Relaxed structures: Fd-3m TiW(100) [bcc (100)] on Ccce AuSn4(010)

2 cells of TiW(100) on 1 of AuSn4(010), with [010] along [001]; the film is strained by +3.0% and +2.8% in the plane and −3.6% along its normal. The learned potential PET-MAD placed the film on the substrate, for up to three pairs of terminations. DFT then relaxed up to 6 Å on each side of the interface, with the rest of the substrate held and the rest of the film rigid, and the same atoms of each slab alone.

The interface (4 Au, 16 Sn, 16 Ti and 16 W atoms), relaxed in r2SCAN+rVV10:
52
Lattice="6.5157 0 0 0 6.5326 0 0 0 35.84" pbc="T T F"
Au 6.513 6.525 6.77
Sn 4.656 1.823 7.155
Sn 1.808 1.851 7.211
Sn 1.854 4.696 7.151
Sn 4.698 4.671 7.215
Sn 1.076 1.083 10.016
Sn 4.334 2.194 10.047
Sn 2.18 4.349 10.048
Sn 5.443 5.458 10.017
Au 3.258 0 11.57
Au 0 3.266 11.57
Sn 4.405 4.412 12.939
Sn 1.266 5.087 13.443
Sn 0.467 1.553 13.673
Sn 3.391 1.802 13.689
Sn 5.043 6.188 15.074
Sn 0.404 2.006 16.659
Sn 3.631 2.14 16.714
Sn 0.675 5.131 16.689
Au 3.45 5.044 16.925
Ti 5.252 0.232 18.234
W 2.03 0.398 18.485
W 5.328 3.619 18.499
Ti 2 3.537 18.602
W 0.363 1.927 19.893
Ti 3.69 1.937 19.853
Ti 0.388 5.245 19.852
W 3.673 5.241 19.902
Ti 2.034 0.329 21.387
W 5.283 0.316 21.396
W 2.035 3.594 21.448
Ti 5.294 3.591 21.385
Ti 0.402 1.952 22.967
W 3.666 1.952 22.966
W 0.402 5.228 22.968
Ti 3.665 5.228 22.979
W 2.031 0.321 24.491
Ti 5.289 0.321 24.491
Ti 2.031 3.587 24.491
W 5.289 3.587 24.491
W 0.401 1.953 26.012
Ti 3.656 1.953 26.044
Ti 0.398 5.219 26.044
W 3.659 5.22 26.012
Ti 2.028 0.32 27.608
W 5.289 0.319 27.587
W 2.031 3.586 27.587
Ti 5.286 3.586 27.608
W 3.659 1.947 28.874
W 0.401 5.213 28.874
Ti 0.4 1.964 29.092
Ti 3.658 5.23 29.092

The strained slab of Fd-3m TiW(100) [bcc (100)] alone (16 Ti and 16 W atoms), relaxed in r2SCAN+rVV10:
32
Lattice="6.5157 0 0 0 6.5326 0 0 0 24" pbc="T T F"
Ti 5.286 0.318 6.674
Ti 2.028 3.582 6.674
W 2.027 0.316 6.906
W 5.287 3.579 6.906
Ti 3.657 1.948 8.09
Ti 0.399 5.215 8.089
W 3.656 5.215 8.148
W 0.398 1.948 8.151
Ti 2.028 0.316 9.657
W 5.286 0.316 9.685
W 2.028 3.582 9.685
Ti 5.285 3.583 9.657
Ti 0.399 1.949 11.244
W 3.658 1.949 11.229
W 0.4 5.215 11.229
Ti 3.657 5.215 11.245
W 2.028 0.315 12.76
Ti 5.286 0.315 12.76
Ti 2.028 3.582 12.76
W 5.286 3.582 12.76
W 0.398 1.948 14.281
Ti 3.652 1.947 14.313
Ti 0.395 5.214 14.313
W 3.655 5.214 14.281
Ti 2.025 0.314 15.877
W 5.285 0.314 15.857
W 2.027 3.58 15.857
Ti 5.283 3.581 15.877
W 3.655 1.942 17.144
W 0.398 5.208 17.144
Ti 0.397 1.959 17.361
Ti 3.655 5.225 17.361
